Relaxed structures: P63/mmc Lu(0001) on P-3m1 Ac2O3(0001)

4 cells of Lu(0001) on 3 of Ac2O3(0001), with [2-1-10] along [1-100]; the film is strained by +1.1% and +1.1% in the plane and −0.5% along its normal. The learned potential PET-MAD placed the film on the substrate, for up to three pairs of terminations. DFT then relaxed up to 6 Å on each side of the interface, with the rest of the substrate held and the rest of the film rigid, and the same atoms of each slab alone.

The interface (Ac18Lu20O27), relaxed in r2SCAN+rVV10:
65
Lattice="0 7.075 0 -6.1271 -3.5375 0 0 0 43.2" pbc="T T F"
O -2.051 -1.175 6.738
O -4.093 2.362 6.738
O -0.008 2.362 6.738
Ac -4.093 -2.356 7.24
Ac -2.05 1.182 7.24
Ac -0.008 4.72 7.24
O -4.093 0.004 8.809
O -0.009 0.004 8.809
O -2.051 3.542 8.809
Ac -2.046 -1.181 10.239
Ac -4.088 2.357 10.239
Ac -0.004 2.357 10.239
O -4.083 -2.358 10.946
O -6.126 1.18 10.946
O -2.041 1.18 10.946
O -2.042 -1.179 12.717
O -4.085 2.358 12.717
O 0 2.358 12.717
Ac -4.085 -2.358 13.411
Ac -2.042 1.179 13.411
Ac 0 4.717 13.411
O -4.085 0 14.941
O 0 0 14.941
O -2.042 3.538 14.941
Ac -2.042 -1.179 16.471
Ac -4.085 2.358 16.471
Ac 0 2.358 16.471
O -4.085 -2.358 17.165
O -2.042 1.179 17.165
O 0 4.717 17.165
O -4.085 2.359 18.934
O -2.042 -1.179 19.044
O 0 2.358 19.013
Ac -6.086 1.196 19.674
Ac -2.078 1.206 19.674
Ac -4.091 4.673 19.674
O -4.081 0.145 21.269
O -6.003 3.462 21.27
O -2.17 3.467 21.271
Ac -2.043 -1.179 22.581
Ac 0 2.359 22.598
Ac -4.085 2.358 22.99
O -4.066 -2.151 23.535
O -1.873 1.058 23.534
O -0.189 4.63 23.531
Lu -4.139 -1.575 25.587
Lu -1.336 0.836 25.587
Lu -0.645 4.281 25.585
Lu -4.08 2.354 26.528
Lu -2.04 5.89 28.386
Lu -5.185 -2.934 28.715
Lu -5.081 0.503 28.714
Lu -1.981 2.413 28.717
Lu -4.083 -1.185 31.352
Lu -1.019 0.583 31.352
Lu -4.083 2.352 31.352
Lu -1.019 4.121 31.352
Lu -5.103 0.58 34.049
Lu -2.04 2.349 34.049
Lu -5.103 4.117 34.049
Lu -2.04 5.886 34.049
Lu -4.09 -1.194 36.657
Lu -1.026 0.574 36.657
Lu -4.09 2.343 36.657
Lu -1.026 4.112 36.657

The strained slab of P63/mmc Lu(0001) alone (Lu20), relaxed in r2SCAN+rVV10:
20
Lattice="0 7.075 0 -6.1271 -3.5375 0 0 0 24" pbc="T T F"
Lu -4.083 -1.176 6.624
Lu -1.019 0.593 6.624
Lu -4.083 2.362 6.624
Lu -1.019 4.131 6.624
Lu -5.106 0.586 9.286
Lu -2.043 2.355 9.286
Lu -5.106 4.124 9.286
Lu -2.043 5.893 9.286
Lu -4.081 -1.174 12.003
Lu -1.018 0.595 12.003
Lu -4.081 2.364 12.003
Lu -1.018 4.132 12.003
Lu -5.102 -2.946 14.701
Lu -2.038 -1.177 14.701
Lu -5.102 0.592 14.701
Lu -2.038 2.36 14.701
Lu -4.088 -1.183 17.308
Lu -1.025 0.586 17.308
Lu -4.088 2.355 17.308
Lu -1.025 4.123 17.308
